Relaxed structures: Ta on SiGe(110)

The contact is strained to fit the semiconductor's face, in one or more orientations, and the learned potential PET-MAD chose the terminations. DFT then relaxed each cell, with the semiconductor's middle held.

A periodic cell with two interfaces (Ge56Si59Ta68), relaxed in r2SCAN:
183
Lattice="0 5.5446 0 -15.6824 0 0 -2.6138 0.4947 41.641" pbc="T T T"
Si -13.722 2.772 0
Si -9.802 2.772 0
Si -5.881 2.772 0
Si -1.96 2.772 0
Ge -11.762 4.158 0
Ge -7.841 4.158 0
Ge -3.921 4.158 0
Ge 0 4.158 0
Ge -13.722 1.386 1.96
Ge -9.802 1.386 1.96
Ge -5.881 1.386 1.96
Ge -1.96 1.386 1.96
Si -15.682 5.545 1.96
Si -11.762 5.545 1.96
Si -7.841 5.545 1.96
Si -3.921 5.545 1.96
Si -13.722 2.772 3.921
Si -9.802 2.772 3.921
Si -5.881 2.772 3.921
Si -1.96 2.772 3.921
Ge -15.682 4.158 3.921
Ge -11.762 4.158 3.921
Ge -7.841 4.158 3.921
Ge -3.921 4.158 3.921
Ge -13.72 1.379 5.874
Ge -9.795 1.384 5.878
Ge -5.883 1.387 5.886
Ge -1.966 1.383 5.875
Si -15.685 5.545 5.876
Si -11.754 5.543 5.885
Si -7.84 5.538 5.887
Si -3.925 5.542 5.883
Si -13.711 2.795 7.813
Si -9.794 2.756 7.845
Si -5.889 2.776 7.847
Si -1.963 2.764 7.836
Ge -11.741 4.149 7.841
Ge -15.692 4.153 7.829
Ge -3.923 4.151 7.842
Ge -7.844 4.154 7.852
Ge -13.706 1.319 9.693
Ge -9.794 1.361 9.801
Ge -5.902 1.395 9.81
Ge -1.958 1.422 9.821
Si -11.735 5.507 9.821
Si -7.843 5.547 9.806
Si -15.688 5.556 9.769
Si -3.921 5.603 9.757
Si -13.629 2.55 11.705
Si -1.923 2.867 11.743
Ge -15.629 4.204 11.735
Ge -4.021 4.284 11.717
Si -9.735 2.7 11.771
Si -5.926 2.794 11.756
Ge -11.707 4.087 11.784
Ge -7.877 4.223 11.792
Ta -13.907 4.015 13.739
Ge -13.708 1.228 13.832
Ta -3.434 2.672 13.815
Si -4.266 5.379 13.927
Ge -9.708 1.844 14
Ge -6.244 2.167 14.034
Ge -1.837 0.466 14.084
Si -11.311 4.568 14.135
Si -7.939 4.893 14.108
Si -16.559 3.443 14.26
Ta -11.716 2.755 15.934
Ta -5.83 4.013 15.912
Ta -10.16 0.286 15.976
Ta -7.33 0.923 15.992
Ta -14.537 2.479 16.017
Ta -8.766 3.372 15.985
Ta -13.035 5.426 16.029
Ta -4.466 1.391 16.065
Ta -2.999 4.431 16.068
Ta -15.844 5.106 16.116
Ta -1.652 1.994 16.245
Ta -12.282 1.388 18.305
Ta -9.464 1.878 18.306
Ta -6.627 2.437 18.309
Ta -10.887 4.357 18.317
Ta -8.042 4.91 18.314
Ta -5.234 5.469 18.303
Ta -2.368 0.428 18.437
Ta -15.165 0.97 18.378
Ta -3.798 2.969 18.406
Ta -13.729 3.935 18.357
Ta -16.601 3.515 18.469
Ta -14.419 2.473 20.642
Ta -11.539 2.903 20.648
Ta -12.977 5.442 20.628
Ta -10.135 0.368 20.675
Ta -7.337 0.905 20.692
Ta -4.54 1.467 20.685
Ta -1.681 1.971 20.705
Ta -8.741 3.396 20.672
Ta -5.955 3.95 20.661
Ta -3.119 4.504 20.704
Ta -15.891 4.995 20.665
Ta -15.146 0.97 22.891
Ta -16.647 3.446 22.922
Ta -13.702 3.971 22.9
Ta -2.373 0.495 22.997
Ta -12.27 1.424 22.972
Ta -10.822 4.416 23.03
Ta -5.221 5.507 23.036
Ta -9.438 1.877 23.081
Ta -6.633 2.43 23.083
Ta -3.84 3.002 23.055
Ta -8.017 4.935 23.068
Ta -15.916 4.924 25.069
Ta -14.407 2.489 25.18
Ta -13.026 5.465 25.226
Ta -17.26 2.045 25.307
Ta -11.588 2.907 25.33
Ta -3.067 4.558 25.333
Ta -10.162 0.365 25.417
Ta -7.316 0.906 25.413
Ta -4.451 1.514 25.392
Ta -8.755 3.376 25.42
Ta -5.902 3.971 25.428
Si -15.142 0.746 27.06
Ta -16.471 3.748 27.535
Ta -13.692 3.977 27.506
Ta -2.223 0.695 27.643
Ta -12.466 1.274 27.599
Ta -3.623 3.149 27.699
Ta -10.861 4.327 27.73
Ta -7.999 4.802 27.725
Ta -5.14 5.511 27.732
Ta -9.477 1.737 27.826
Ta -6.564 2.421 27.78
Si -14.712 2.297 28.996
Si -4.407 1.639 29.512
Ta -15.452 5.518 29.492
Si -7.075 0.701 29.588
Si -17.151 2.333 29.587
Ge -11.857 2.747 29.643
Si -8.543 3.157 29.748
Ge -2.662 4.69 29.702
Ge -12.704 5.184 29.703
Si -9.666 5.476 29.745
Ge -5.763 3.966 29.867
Si -14.289 0.504 31.733
Si -10.306 0.614 31.907
Si -6.708 0.666 31.907
Ge -16.524 1.66 31.851
Ge -4.561 1.65 31.902
Ge -12.328 1.918 31.904
Si -2.693 5.705 31.944
Ge -8.534 2.205 32.026
Si -4.603 3.211 33.75
Ge -14.372 4.649 33.71
Si -16.305 3.171 33.758
Si -12.371 3.341 33.813
Ge -6.545 4.681 33.774
Ge -2.604 4.47 33.911
Ge -10.448 4.761 33.852
Si -8.518 3.418 33.989
Si -14.368 0.455 35.729
Ge -4.587 1.874 35.75
Si -6.518 0.491 35.759
Si -2.615 0.479 35.753
Si -10.48 0.557 35.803
Ge -16.311 1.84 35.754
Ge -12.439 1.912 35.752
Ge -8.486 1.872 35.797
Si -16.336 3.267 37.72
Si -12.415 3.267 37.72
Si -8.495 3.267 37.72
Si -4.574 3.267 37.72
Ge -14.376 4.653 37.72
Ge -10.455 4.653 37.72
Ge -6.534 4.653 37.72
Ge -2.614 4.653 37.72
Si -14.376 0.495 39.681
Si -10.455 0.495 39.681
Si -6.534 0.495 39.681
Si -2.614 0.495 39.681
Ge -16.336 1.881 39.681
Ge -12.415 1.881 39.681
Ge -8.495 1.881 39.681
Ge -4.574 1.881 39.681
